Relaxed structures: Pnma GeS(001) on R-3c AlF3(01-12)

2 cells of GeS(001) on 3 of AlF3(01-12), with [010] along [20-2-1]; the film is strained by −0.2% and −5.0% in the plane and +3.2% along its normal. The learned potential PET-MAD placed the film on the substrate, for up to three pairs of terminations. DFT then relaxed up to 6 Å on each side of the interface, with the rest of the substrate held and the rest of the film rigid, and the same atoms of each slab alone.

The strained slab of Pnma GeS(001) alone (40 Ge and 40 S atoms), relaxed in r2SCAN+rVV10:
80
Lattice="4.7951 4.9969 0 -9.5902 4.9969 0 0 0 38.4" pbc="T T F"
Ge 0.782 2.228 7.693
Ge 3.179 4.727 7.692
S -7.316 5.737 8.925
S -4.92 8.236 8.924
S -1.099 1.643 9.023
S 1.299 4.143 9.023
Ge -2.842 3.376 9.527
Ge -0.444 5.875 9.526
Ge -8.794 4.735 10.548
Ge -6.396 7.234 10.548
S -1.42 4.416 11.127
S 0.978 6.914 11.127
S -4.747 5.537 11.168
S -2.349 8.037 11.168
Ge 0.308 2.743 11.835
Ge 2.705 5.241 11.835
Ge -5.712 4.064 12.789
Ge -3.315 6.563 12.788
S -1.142 1.736 13.44
S 1.256 4.234 13.441
S -7.367 5.706 13.544
S -4.969 8.204 13.544
Ge -2.787 3.41 14.137
Ge -0.39 5.909 14.137
Ge -8.779 4.659 15.167
Ge -6.382 7.158 15.167
S -1.372 4.445 15.758
S -4.722 5.477 15.822
S 1.026 6.944 15.758
S -2.324 7.975 15.822
Ge 0.29 2.767 16.407
Ge 2.688 5.266 16.407
Ge -5.702 4.016 17.44
Ge -3.305 6.514 17.44
S -1.127 1.73 18.028
S 1.27 4.228 18.028
S -7.364 5.695 18.093
S -4.967 8.194 18.093
Ge -2.787 3.41 18.687
Ge -0.39 5.909 18.687
Ge -8.779 4.659 19.717
Ge -6.382 7.158 19.717
S -1.372 4.445 20.308
S 1.026 6.944 20.308
S -4.722 5.477 20.373
S -2.324 7.975 20.373
Ge 0.29 2.767 20.957
Ge 2.688 5.266 20.957
Ge -5.702 4.016 21.99
Ge -3.305 6.514 21.99
S -1.127 1.73 22.578
S 1.27 4.228 22.578
S -7.364 5.695 22.643
S -4.967 8.194 22.643
Ge -2.787 3.41 23.237
Ge -0.39 5.909 23.237
Ge -8.779 4.659 24.267
Ge -6.382 7.158 24.267
S -1.372 4.445 24.858
S 1.026 6.944 24.858
S -4.737 5.474 24.974
S -2.339 7.973 24.974
Ge 0.287 2.802 25.615
Ge 2.685 5.3 25.615
Ge -5.696 3.989 26.587
Ge -3.298 6.488 26.587
S -1.15 1.784 27.229
S 1.248 4.282 27.229
S -7.398 5.643 27.314
S -5.001 8.142 27.314
Ge -2.812 3.48 27.86
Ge -0.414 5.979 27.86
Ge -8.846 4.627 28.916
Ge -6.448 7.125 28.916
S -3.73 1.983 29.468
S -1.332 4.481 29.468
S -4.718 5.401 29.468
S -2.32 7.899 29.468
Ge -5.205 3.45 30.769
Ge -2.807 5.949 30.769
